Relaxed structures from a DFT study of F at the Σ5 (210)[001] symmetric tilt grain boundary in bcc Mo

They can include metastable forms and reference structures, such as a clean host or a free molecule. Learned potentials proposed many of the starting structures, and made any amorphous part.

A periodic cell (1 F and 145 Mo atoms), relaxed in r2SCAN with the first 21 atoms held:
146
Lattice="12.6031 0 0 0 7.0453 0 0 0 26.1918" pbc="T T T"
Mo 9.452 1.679 0
Mo 4.401 1.765 0.131
Mo 6.965 1.769 0.29
Mo 2.405 4.184 1.033
Mo 5.536 4.225 1.046
Mo 8.645 4.182 1.039
Mo 11.814 4.15 1.012
Mo 0.781 6.439 1.406
Mo 10.29 6.401 1.434
Mo 7.126 6.347 1.508
Mo 3.927 6.376 1.476
Mo 11.779 6.347 24.684
Mo 2.375 6.376 24.716
Mo 5.52 6.439 24.786
Mo 8.614 6.401 24.758
Mo 0.765 4.225 25.146
Mo 3.897 4.184 25.158
Mo 7.091 4.15 25.18
Mo 10.26 4.182 25.152
Mo 11.94 1.769 25.902
Mo 1.901 1.765 26.061
Mo 11.844 1.426 2.281
Mo 2.452 1.413 2.376
Mo 5.554 1.395 2.489
Mo 8.686 1.399 2.456
Mo 0.839 3.538 3.039
Mo 10.269 3.533 3.049
Mo 4 3.543 3.075
Mo 7.12 3.536 3.095
Mo 2.416 5.672 3.71
Mo 5.567 5.663 3.747
Mo 8.723 5.663 3.729
Mo 11.875 5.676 3.671
Mo 0.843 0.705 4.413
Mo 10.309 0.699 4.431
Mo 3.989 0.706 4.455
Mo 7.148 0.702 4.468
Mo 11.882 2.846 5.126
Mo 2.427 2.846 5.152
Mo 8.732 2.843 5.179
Mo 5.578 2.85 5.202
Mo 10.315 4.947 5.832
Mo 0.859 4.952 5.833
Mo 4.008 4.955 5.855
Mo 7.162 4.955 5.87
Mo 11.897 0.015 6.524
Mo 2.441 0.015 6.554
Mo 5.591 0.015 6.589
Mo 8.753 0.013 6.569
Mo 0.871 2.118 7.248
Mo 4.018 2.124 7.279
Mo 7.177 2.119 7.282
Mo 10.329 2.122 7.259
Mo 2.46 4.237 7.949
Mo 11.916 4.238 7.935
Mo 5.614 4.237 7.994
Mo 8.769 4.235 7.963
Mo 0.891 6.366 8.675
Mo 4.032 6.362 8.694
Mo 7.181 6.366 8.7
Mo 10.343 6.364 8.666
Mo 2.462 1.417 9.384
Mo 5.606 1.388 9.43
Mo 8.763 1.401 9.397
Mo 11.917 1.406 9.369
Mo 0.893 3.55 10.028
Mo 10.36 3.542 10.037
Mo 7.216 3.535 10.057
Mo 4.037 3.559 10.068
Mo 2.512 5.677 10.714
Mo 8.845 5.668 10.748
Mo 11.965 5.68 10.723
Mo 5.724 5.667 10.833
Mo 0.85 0.733 11.578
Mo 4.056 0.7 11.583
Mo 10.295 0.675 11.63
Mo 7.18 0.664 11.678
Mo 2.438 2.843 12.047
Mo 11.894 2.84 12.046
Mo 5.603 2.869 12.064
Mo 8.765 2.872 12.057
Mo 0.955 5.189 12.828
Mo 10.775 5.244 13.01
Mo 7.989 5.243 13.131
Mo 5.241 5.095 13.326
F 3.058 5.999 13.389
Mo 7.019 2.814 14.148
Mo 0.74 2.885 14.119
Mo 10.155 2.866 14.131
Mo 3.88 2.737 14.15
Mo 8.641 0.645 14.534
Mo 11.752 0.64 14.491
Mo 2.283 0.698 14.567
Mo 5.504 0.692 14.605
Mo 0.536 5.623 15.387
Mo 10.048 5.632 15.428
Mo 3.771 5.594 15.479
Mo 6.923 5.63 15.464
Mo 2.26 3.507 16.143
Mo 11.693 3.496 16.136
Mo 5.401 3.513 16.171
Mo 8.542 3.504 16.158
Mo 0.684 1.358 16.752
Mo 3.84 1.358 16.806
Mo 6.988 1.364 16.813
Mo 10.136 1.364 16.783
Mo 2.269 6.33 17.485
Mo 5.414 6.332 17.517
Mo 8.563 6.335 17.522
Mo 11.719 6.336 17.489
Mo 0.689 4.201 18.207
Mo 3.843 4.202 18.247
Mo 10.137 4.203 18.222
Mo 6.991 4.201 18.255
Mo 2.28 2.09 18.917
Mo 5.43 2.09 18.945
Mo 8.575 2.095 18.933
Mo 11.725 2.089 18.911
Mo 0.709 7.032 19.6
Mo 3.86 7.031 19.637
Mo 10.151 7.034 19.619
Mo 7.008 7.035 19.663
Mo 2.295 4.931 20.335
Mo 11.743 4.932 20.321
Mo 5.446 4.928 20.358
Mo 8.591 4.926 20.355
Mo 0.719 2.824 20.992
Mo 3.871 2.82 21.04
Mo 10.168 2.825 21.012
Mo 7.019 2.825 21.067
Mo 2.313 0.685 21.739
Mo 11.757 0.684 21.724
Mo 5.458 0.687 21.778
Mo 8.597 0.683 21.759
Mo 0.737 5.646 22.442
Mo 3.887 5.654 22.48
Mo 7.032 5.662 22.518
Mo 10.184 5.65 22.46
Mo 2.306 3.529 23.119
Mo 8.639 3.522 23.143
Mo 11.789 3.523 23.098
Mo 5.467 3.524 23.156
Mo 0.747 1.381 23.705
Mo 10.219 1.392 23.736
Mo 3.85 1.402 23.815
Mo 7.057 1.419 23.911

A slab (1 F and 145 Mo atoms), relaxed in r2SCAN with the first 21 atoms held:
146
Lattice="12.6031 0 0 0 7.0453 0 0 0 38.36" pbc="T T F"
Mo 2.376 6.385 17.696
Mo 5.518 6.445 17.735
Mo 8.611 6.407 17.716
Mo 11.773 6.369 17.674
Mo 0.765 4.234 18.107
Mo 3.894 4.19 18.112
Mo 7.087 4.167 18.13
Mo 10.257 4.192 18.113
Mo 11.947 1.785 18.876
Mo 1.913 1.766 19.008
Mo 9.458 1.677 19.153
Mo 4.397 1.759 19.28
Mo 6.964 1.787 19.431
Mo 2.398 4.194 20.187
Mo 5.528 4.236 20.19
Mo 8.638 4.195 20.188
Mo 11.805 4.174 20.171
Mo 0.776 6.447 20.563
Mo 3.915 6.391 20.597
Mo 7.118 6.372 20.633
Mo 10.282 6.41 20.575
Mo 5.482 4.865 6.5
Mo 8.651 4.863 6.497
Mo 0.769 2.694 7.139
Mo 3.973 2.867 7.113
Mo 7.068 2.871 7.06
Mo 10.163 2.869 7.109
Mo 2.329 0.793 7.702
Mo 5.486 0.788 7.721
Mo 8.651 0.787 7.716
Mo 11.81 0.795 7.699
Mo 7.068 5.64 8.32
Mo 3.934 5.659 8.335
Mo 10.203 5.66 8.33
Mo 0.768 5.751 8.42
Mo 2.341 3.554 9.048
Mo 11.797 3.555 9.044
Mo 5.494 3.532 9.12
Mo 8.642 3.531 9.116
Mo 0.768 1.429 9.794
Mo 3.905 1.417 9.777
Mo 7.068 1.399 9.782
Mo 10.232 1.418 9.771
Mo 2.332 6.351 10.459
Mo 5.48 6.351 10.503
Mo 8.656 6.351 10.497
Mo 11.807 6.351 10.455
Mo 0.768 4.241 11.176
Mo 3.912 4.249 11.189
Mo 7.067 4.252 11.216
Mo 10.225 4.25 11.18
Mo 2.347 2.13 11.891
Mo 5.497 2.13 11.915
Mo 8.637 2.129 11.91
Mo 11.792 2.129 11.886
Mo 0.77 0.019 12.575
Mo 3.926 0.022 12.603
Mo 7.066 0.028 12.628
Mo 10.209 0.021 12.59
Mo 2.347 4.965 13.306
Mo 5.496 4.955 13.329
Mo 8.637 4.956 13.322
Mo 11.793 4.965 13.296
Mo 0.768 2.858 13.96
Mo 3.921 2.856 13.999
Mo 7.067 2.851 14.026
Mo 10.214 2.857 13.978
Mo 2.351 0.714 14.714
Mo 5.496 0.712 14.736
Mo 8.633 0.709 14.724
Mo 11.792 0.713 14.699
Mo 0.769 5.676 15.411
Mo 3.924 5.682 15.441
Mo 10.214 5.676 15.427
Mo 7.066 5.686 15.47
Mo 5.485 3.546 16.111
Mo 8.66 3.547 16.102
Mo 2.324 3.556 16.086
Mo 11.808 3.552 16.071
Mo 0.764 1.407 16.667
Mo 10.239 1.412 16.7
Mo 3.874 1.422 16.77
Mo 7.082 1.432 16.866
Mo 11.81 1.436 21.446
Mo 2.416 1.423 21.526
Mo 5.528 1.409 21.632
Mo 8.658 1.414 21.605
Mo 0.803 3.544 22.183
Mo 7.088 3.548 22.223
Mo 3.965 3.558 22.217
Mo 10.237 3.554 22.201
Mo 11.83 5.686 22.84
Mo 2.368 5.681 22.864
Mo 5.522 5.675 22.886
Mo 8.68 5.676 22.874
Mo 0.795 0.712 23.57
Mo 3.938 0.709 23.579
Mo 7.102 0.712 23.604
Mo 10.265 0.706 23.566
Mo 2.367 2.852 24.303
Mo 5.522 2.859 24.336
Mo 8.681 2.855 24.322
Mo 11.831 2.851 24.284
Mo 0.795 4.948 24.965
Mo 3.941 4.967 25.002
Mo 7.102 4.958 24.984
Mo 10.258 4.963 24.991
Mo 2.362 0.024 25.707
Mo 5.522 0.022 25.716
Mo 8.683 0.021 25.709
Mo 11.835 0.024 25.693
Mo 0.797 2.134 26.411
Mo 3.943 2.115 26.392
Mo 7.102 2.131 26.407
Mo 10.257 2.115 26.385
Mo 2.369 4.247 27.111
Mo 5.523 4.246 27.114
Mo 8.679 4.245 27.107
Mo 11.829 4.245 27.103
Mo 0.797 6.347 27.794
Mo 7.101 6.34 27.803
Mo 10.257 6.352 27.844
Mo 3.943 6.353 27.851
Mo 5.53 1.415 28.526
Mo 8.673 1.415 28.521
Mo 2.359 1.417 28.557
Mo 11.841 1.416 28.552
Mo 3.963 3.541 29.161
Mo 10.237 3.54 29.156
Mo 0.799 3.578 29.24
Mo 7.1 3.566 29.232
Mo 11.824 5.649 29.973
Mo 2.376 5.65 29.977
Mo 5.522 5.657 29.956
Mo 8.68 5.656 29.952
Mo 0.797 0.682 30.54
Mo 7.1 0.744 30.546
Mo 3.962 0.864 30.606
Mo 10.238 0.865 30.601
Mo 5.505 2.828 31.201
Mo 8.695 2.826 31.199
Mo 2.457 2.882 31.301
Mo 11.743 2.881 31.298
Mo 3.941 4.808 31.787
Mo 10.259 4.808 31.782
F 0.799 2.118 32.454

A slab (1 F and 146 Mo atoms), relaxed in r2SCAN with the first 21 atoms held:
147
Lattice="12.6031 0 0 0 7.0453 0 0 0 38.36" pbc="T T F"
Mo 2.376 6.385 17.696
Mo 5.518 6.445 17.735
Mo 8.611 6.407 17.716
Mo 11.773 6.369 17.674
Mo 0.765 4.234 18.107
Mo 3.894 4.19 18.112
Mo 7.087 4.167 18.13
Mo 10.257 4.192 18.113
Mo 11.947 1.785 18.876
Mo 1.913 1.766 19.008
Mo 9.458 1.677 19.153
Mo 4.397 1.759 19.28
Mo 6.964 1.787 19.431
Mo 2.398 4.194 20.187
Mo 5.528 4.236 20.19
Mo 8.638 4.195 20.188
Mo 11.805 4.174 20.171
Mo 0.776 6.447 20.563
Mo 3.915 6.391 20.597
Mo 7.118 6.372 20.633
Mo 10.282 6.41 20.575
Mo 5.481 4.862 6.501
Mo 8.651 4.86 6.497
Mo 0.768 2.692 7.14
Mo 3.972 2.864 7.113
Mo 7.067 2.869 7.06
Mo 10.162 2.867 7.109
Mo 2.329 0.791 7.703
Mo 5.486 0.786 7.721
Mo 8.65 0.785 7.717
Mo 11.809 0.792 7.7
Mo 7.067 5.638 8.32
Mo 3.933 5.656 8.335
Mo 10.203 5.658 8.33
Mo 0.767 5.749 8.42
Mo 2.341 3.552 9.048
Mo 11.796 3.553 9.044
Mo 5.493 3.53 9.12
Mo 8.642 3.529 9.116
Mo 0.767 1.427 9.795
Mo 3.904 1.415 9.778
Mo 7.067 1.397 9.782
Mo 10.232 1.416 9.771
Mo 2.331 6.348 10.46
Mo 5.479 6.349 10.503
Mo 8.656 6.349 10.498
Mo 11.806 6.349 10.456
Mo 0.767 4.239 11.177
Mo 3.912 4.247 11.189
Mo 7.067 4.25 11.216
Mo 10.224 4.248 11.18
Mo 2.346 2.128 11.891
Mo 5.497 2.128 11.915
Mo 8.637 2.127 11.91
Mo 11.792 2.127 11.886
Mo 0.77 0.017 12.575
Mo 3.926 0.021 12.604
Mo 7.065 0.026 12.628
Mo 10.208 0.02 12.59
Mo 2.346 4.963 13.306
Mo 5.496 4.953 13.329
Mo 8.637 4.954 13.322
Mo 11.792 4.963 13.296
Mo 7.067 2.849 14.027
Mo 0.768 2.857 13.96
Mo 3.921 2.854 13.999
Mo 10.214 2.856 13.978
Mo 2.351 0.713 14.714
Mo 5.495 0.71 14.736
Mo 8.633 0.708 14.724
Mo 11.792 0.712 14.699
Mo 0.769 5.675 15.411
Mo 3.923 5.681 15.441
Mo 10.214 5.675 15.427
Mo 7.065 5.685 15.47
Mo 5.485 3.545 16.112
Mo 8.66 3.546 16.103
Mo 2.324 3.555 16.086
Mo 11.808 3.551 16.072
Mo 0.764 1.406 16.667
Mo 10.239 1.411 16.7
Mo 3.874 1.421 16.77
Mo 7.081 1.432 16.866
Mo 11.807 1.433 21.447
Mo 2.418 1.421 21.525
Mo 5.529 1.409 21.634
Mo 8.654 1.414 21.607
Mo 0.802 3.54 22.176
Mo 7.088 3.549 22.228
Mo 10.234 3.549 22.194
Mo 3.968 3.555 22.211
Mo 11.829 5.684 22.836
Mo 2.367 5.68 22.859
Mo 5.522 5.676 22.891
Mo 8.679 5.677 22.88
Mo 0.795 0.708 23.558
Mo 3.94 0.71 23.581
Mo 7.102 0.711 23.607
Mo 10.262 0.707 23.567
Mo 2.371 2.853 24.296
Mo 5.524 2.86 24.344
Mo 8.678 2.856 24.329
Mo 11.827 2.851 24.278
Mo 0.795 4.947 24.956
Mo 3.945 4.96 24.989
Mo 7.101 4.959 24.997
Mo 10.255 4.956 24.978
Mo 2.367 0.027 25.693
Mo 5.522 0.027 25.731
Mo 8.681 0.026 25.724
Mo 11.828 0.027 25.678
Mo 0.796 2.126 26.379
Mo 3.943 2.122 26.395
Mo 7.101 2.127 26.428
Mo 10.255 2.121 26.388
Mo 2.375 4.247 27.093
Mo 11.823 4.246 27.086
Mo 5.527 4.252 27.129
Mo 8.674 4.251 27.123
Mo 0.796 6.338 27.778
Mo 3.962 6.348 27.822
Mo 7.101 6.346 27.828
Mo 10.238 6.346 27.815
Mo 2.379 1.407 28.532
Mo 11.819 1.406 28.527
Mo 5.54 1.427 28.572
Mo 8.662 1.427 28.567
Mo 0.798 3.526 29.175
Mo 3.935 3.538 29.177
Mo 10.264 3.538 29.171
Mo 7.1 3.578 29.252
Mo 11.826 5.65 29.957
Mo 2.372 5.651 29.961
Mo 5.536 5.687 29.965
Mo 8.664 5.686 29.961
Mo 7.1 0.696 30.572
Mo 0.798 0.756 30.569
Mo 3.938 0.812 30.584
Mo 10.261 0.811 30.578
Mo 2.354 2.875 31.259
Mo 5.415 2.922 31.302
Mo 8.784 2.923 31.299
Mo 11.845 2.873 31.256
Mo 0.796 4.811 31.831
Mo 3.933 4.826 31.817
Mo 10.266 4.827 31.812
F 7.101 2.07 32.409

A slab (1 F and 145 Mo atoms), relaxed in r2SCAN with the first 21 atoms held:
146
Lattice="12.6031 0 0 0 7.0453 0 0 0 38.36" pbc="T T F"
Mo 2.376 6.385 17.696
Mo 5.518 6.445 17.735
Mo 8.611 6.407 17.716
Mo 11.773 6.369 17.674
Mo 0.765 4.234 18.107
Mo 3.894 4.19 18.112
Mo 7.087 4.167 18.13
Mo 10.257 4.192 18.113
Mo 11.947 1.785 18.876
Mo 1.913 1.766 19.008
Mo 9.458 1.677 19.153
Mo 4.397 1.759 19.28
Mo 6.964 1.787 19.431
Mo 2.398 4.194 20.187
Mo 5.528 4.236 20.19
Mo 8.638 4.195 20.188
Mo 11.805 4.174 20.171
Mo 0.776 6.447 20.563
Mo 3.915 6.391 20.597
Mo 7.118 6.372 20.633
Mo 10.282 6.41 20.575
Mo 5.481 4.864 6.5
Mo 8.651 4.862 6.497
Mo 0.768 2.693 7.139
Mo 3.972 2.866 7.113
Mo 7.067 2.87 7.06
Mo 10.162 2.868 7.109
Mo 2.329 0.793 7.702
Mo 5.486 0.787 7.721
Mo 8.65 0.786 7.716
Mo 11.809 0.794 7.699
Mo 7.067 5.639 8.32
Mo 3.933 5.657 8.335
Mo 10.203 5.659 8.33
Mo 0.767 5.75 8.42
Mo 2.341 3.553 9.048
Mo 11.796 3.555 9.044
Mo 5.494 3.531 9.12
Mo 8.642 3.53 9.116
Mo 0.768 1.428 9.794
Mo 3.904 1.417 9.777
Mo 7.067 1.398 9.782
Mo 10.232 1.417 9.771
Mo 2.331 6.35 10.459
Mo 5.479 6.35 10.503
Mo 8.656 6.35 10.497
Mo 11.806 6.35 10.455
Mo 0.767 4.241 11.176
Mo 3.912 4.248 11.189
Mo 10.224 4.249 11.18
Mo 7.067 4.251 11.216
Mo 2.347 2.129 11.891
Mo 5.497 2.129 11.915
Mo 8.637 2.128 11.91
Mo 11.792 2.128 11.886
Mo 0.77 0.018 12.575
Mo 3.926 0.021 12.603
Mo 7.066 0.027 12.628
Mo 10.209 0.02 12.59
Mo 2.347 4.964 13.306
Mo 5.496 4.954 13.329
Mo 8.637 4.955 13.322
Mo 11.793 4.964 13.295
Mo 0.768 2.857 13.96
Mo 3.921 2.855 13.999
Mo 7.067 2.85 14.026
Mo 10.214 2.857 13.978
Mo 2.351 0.713 14.714
Mo 5.495 0.711 14.736
Mo 8.633 0.708 14.724
Mo 11.792 0.712 14.699
Mo 0.769 5.675 15.411
Mo 3.923 5.681 15.441
Mo 10.214 5.675 15.427
Mo 7.065 5.685 15.47
Mo 5.485 3.544 16.111
Mo 8.659 3.546 16.102
Mo 2.324 3.555 16.085
Mo 11.808 3.55 16.071
Mo 0.764 1.406 16.666
Mo 10.239 1.411 16.7
Mo 3.874 1.421 16.77
Mo 7.082 1.431 16.865
Mo 11.807 1.434 21.438
Mo 2.417 1.423 21.523
Mo 5.526 1.41 21.634
Mo 8.655 1.413 21.601
Mo 0.805 3.546 22.185
Mo 10.234 3.55 22.197
Mo 3.966 3.559 22.214
Mo 7.086 3.552 22.229
Mo 11.83 5.686 22.829
Mo 2.368 5.683 22.859
Mo 5.52 5.677 22.891
Mo 8.678 5.678 22.873
Mo 0.796 0.712 23.563
Mo 3.939 0.714 23.586
Mo 7.099 0.715 23.603
Mo 10.262 0.711 23.571
Mo 2.369 2.855 24.298
Mo 5.518 2.858 24.34
Mo 8.675 2.861 24.32
Mo 11.825 2.854 24.271
Mo 0.794 4.955 24.969
Mo 3.943 4.966 25.002
Mo 7.097 4.967 25.003
Mo 10.255 4.962 24.973
Mo 2.364 0.025 25.697
Mo 5.518 0.021 25.731
Mo 8.682 0.028 25.708
Mo 11.827 0.029 25.665
Mo 0.795 2.129 26.383
Mo 3.943 2.125 26.415
Mo 7.1 2.135 26.412
Mo 10.257 2.133 26.382
Mo 2.377 4.25 27.097
Mo 5.522 4.25 27.125
Mo 8.666 4.255 27.111
Mo 11.826 4.252 27.08
Mo 0.809 6.35 27.798
Mo 7.09 6.353 27.834
Mo 10.235 6.356 27.796
Mo 3.964 6.353 27.871
Mo 2.385 1.421 28.531
Mo 5.521 1.416 28.524
Mo 8.659 1.421 28.529
Mo 11.82 1.401 28.513
Mo 0.79 3.529 29.171
Mo 3.933 3.548 29.236
Mo 10.248 3.535 29.177
Mo 7.087 3.584 29.242
Mo 2.296 5.647 29.928
Mo 5.524 5.679 29.925
Mo 11.814 5.643 29.975
Mo 8.692 5.664 29.956
Mo 0.81 0.794 30.575
Mo 7.135 0.839 30.57
Mo 10.251 0.791 30.587
Mo 4.013 0.822 30.701
Mo 5.506 2.697 31.168
Mo 2.325 2.837 31.193
Mo 8.731 2.894 31.188
Mo 11.828 2.876 31.23
Mo 0.782 4.876 31.782
Mo 10.228 4.874 31.796
F 4.705 6.252 31.848

A slab (1 F and 145 Mo atoms), relaxed in r2SCAN with the first 21 atoms held:
146
Lattice="12.6031 0 0 0 7.0453 0 0 0 38.36" pbc="T T F"
Mo 2.376 6.385 17.696
Mo 5.518 6.445 17.735
Mo 8.611 6.407 17.716
Mo 11.773 6.369 17.674
Mo 0.765 4.234 18.107
Mo 3.894 4.19 18.112
Mo 7.087 4.167 18.13
Mo 10.257 4.192 18.113
Mo 11.947 1.785 18.876
Mo 1.913 1.766 19.008
Mo 9.458 1.677 19.153
Mo 4.397 1.759 19.28
Mo 6.964 1.787 19.431
Mo 2.398 4.194 20.187
Mo 5.528 4.236 20.19
Mo 8.638 4.195 20.188
Mo 11.805 4.174 20.171
Mo 0.776 6.447 20.563
Mo 3.915 6.391 20.597
Mo 7.118 6.372 20.633
Mo 10.282 6.41 20.575
Mo 5.482 4.863 6.5
Mo 8.651 4.861 6.497
Mo 0.768 2.693 7.139
Mo 3.972 2.865 7.113
Mo 7.067 2.87 7.06
Mo 10.162 2.868 7.109
Mo 2.329 0.792 7.702
Mo 5.486 0.787 7.721
Mo 8.65 0.786 7.716
Mo 11.809 0.793 7.699
Mo 7.067 5.638 8.32
Mo 3.933 5.657 8.335
Mo 10.203 5.659 8.33
Mo 0.767 5.75 8.419
Mo 2.341 3.553 9.048
Mo 11.796 3.554 9.044
Mo 5.494 3.53 9.12
Mo 8.642 3.53 9.116
Mo 0.768 1.428 9.794
Mo 3.904 1.416 9.778
Mo 7.067 1.398 9.782
Mo 10.232 1.417 9.771
Mo 2.332 6.349 10.459
Mo 5.479 6.35 10.503
Mo 8.656 6.35 10.497
Mo 11.806 6.35 10.455
Mo 0.768 4.24 11.176
Mo 3.912 4.248 11.189
Mo 10.225 4.249 11.18
Mo 7.067 4.25 11.216
Mo 2.347 2.128 11.891
Mo 5.497 2.128 11.915
Mo 8.637 2.128 11.91
Mo 11.792 2.127 11.886
Mo 0.77 0.018 12.575
Mo 3.926 0.021 12.603
Mo 7.066 0.026 12.628
Mo 10.209 0.02 12.59
Mo 2.347 4.964 13.305
Mo 5.496 4.954 13.329
Mo 8.637 4.955 13.322
Mo 11.793 4.964 13.295
Mo 0.768 2.857 13.96
Mo 3.921 2.855 13.998
Mo 7.067 2.85 14.027
Mo 10.214 2.856 13.978
Mo 2.351 0.713 14.714
Mo 5.496 0.71 14.736
Mo 8.633 0.708 14.724
Mo 11.792 0.712 14.699
Mo 0.769 5.675 15.411
Mo 3.923 5.68 15.441
Mo 10.214 5.675 15.427
Mo 7.066 5.685 15.47
Mo 5.486 3.544 16.11
Mo 8.66 3.546 16.102
Mo 2.324 3.554 16.085
Mo 11.808 3.55 16.071
Mo 0.764 1.406 16.666
Mo 10.239 1.411 16.7
Mo 3.875 1.421 16.77
Mo 7.082 1.432 16.865
Mo 11.809 1.438 21.442
Mo 2.416 1.423 21.52
Mo 5.528 1.408 21.63
Mo 8.656 1.415 21.605
Mo 0.8 3.548 22.187
Mo 3.968 3.557 22.215
Mo 7.089 3.553 22.23
Mo 10.234 3.554 22.196
Mo 11.829 5.69 22.833
Mo 2.367 5.684 22.854
Mo 5.522 5.676 22.884
Mo 8.679 5.679 22.878
Mo 0.794 0.715 23.562
Mo 3.94 0.714 23.588
Mo 7.101 0.716 23.602
Mo 10.262 0.714 23.571
Mo 2.37 2.856 24.291
Mo 5.522 2.863 24.337
Mo 8.679 2.856 24.324
Mo 11.828 2.857 24.279
Mo 0.796 4.959 24.97
Mo 3.942 4.965 24.989
Mo 7.102 4.968 25.005
Mo 10.256 4.962 24.984
Mo 2.366 0.031 25.685
Mo 5.519 0.027 25.718
Mo 8.685 0.02 25.717
Mo 11.829 0.026 25.681
Mo 0.799 2.135 26.385
Mo 3.942 2.136 26.396
Mo 7.101 2.134 26.414
Mo 10.254 2.133 26.402
Mo 8.678 4.243 27.117
Mo 2.37 4.258 27.09
Mo 5.533 4.255 27.127
Mo 11.818 4.25 27.102
Mo 0.782 6.354 27.798
Mo 3.959 6.356 27.805
Mo 7.114 6.356 27.844
Mo 10.242 6.351 27.828
Mo 2.367 1.404 28.521
Mo 5.539 1.423 28.538
Mo 8.681 1.428 28.5
Mo 11.814 1.417 28.517
Mo 0.798 3.542 29.185
Mo 3.945 3.543 29.19
Mo 7.103 3.558 29.258
Mo 10.251 3.56 29.251
Mo 8.672 5.75 29.877
Mo 2.383 5.652 29.982
Mo 5.507 5.662 29.981
Mo 11.843 5.656 29.961
Mo 0.792 0.766 30.569
Mo 3.966 0.798 30.578
Mo 7.111 0.797 30.6
Mo 10.228 0.79 30.578
Mo 8.674 2.7 31.156
Mo 2.365 2.873 31.22
Mo 5.464 2.887 31.196
Mo 11.894 2.866 31.169
Mo 3.941 4.867 31.809
Mo 0.781 4.895 31.922
F 0.661 5.541 33.688
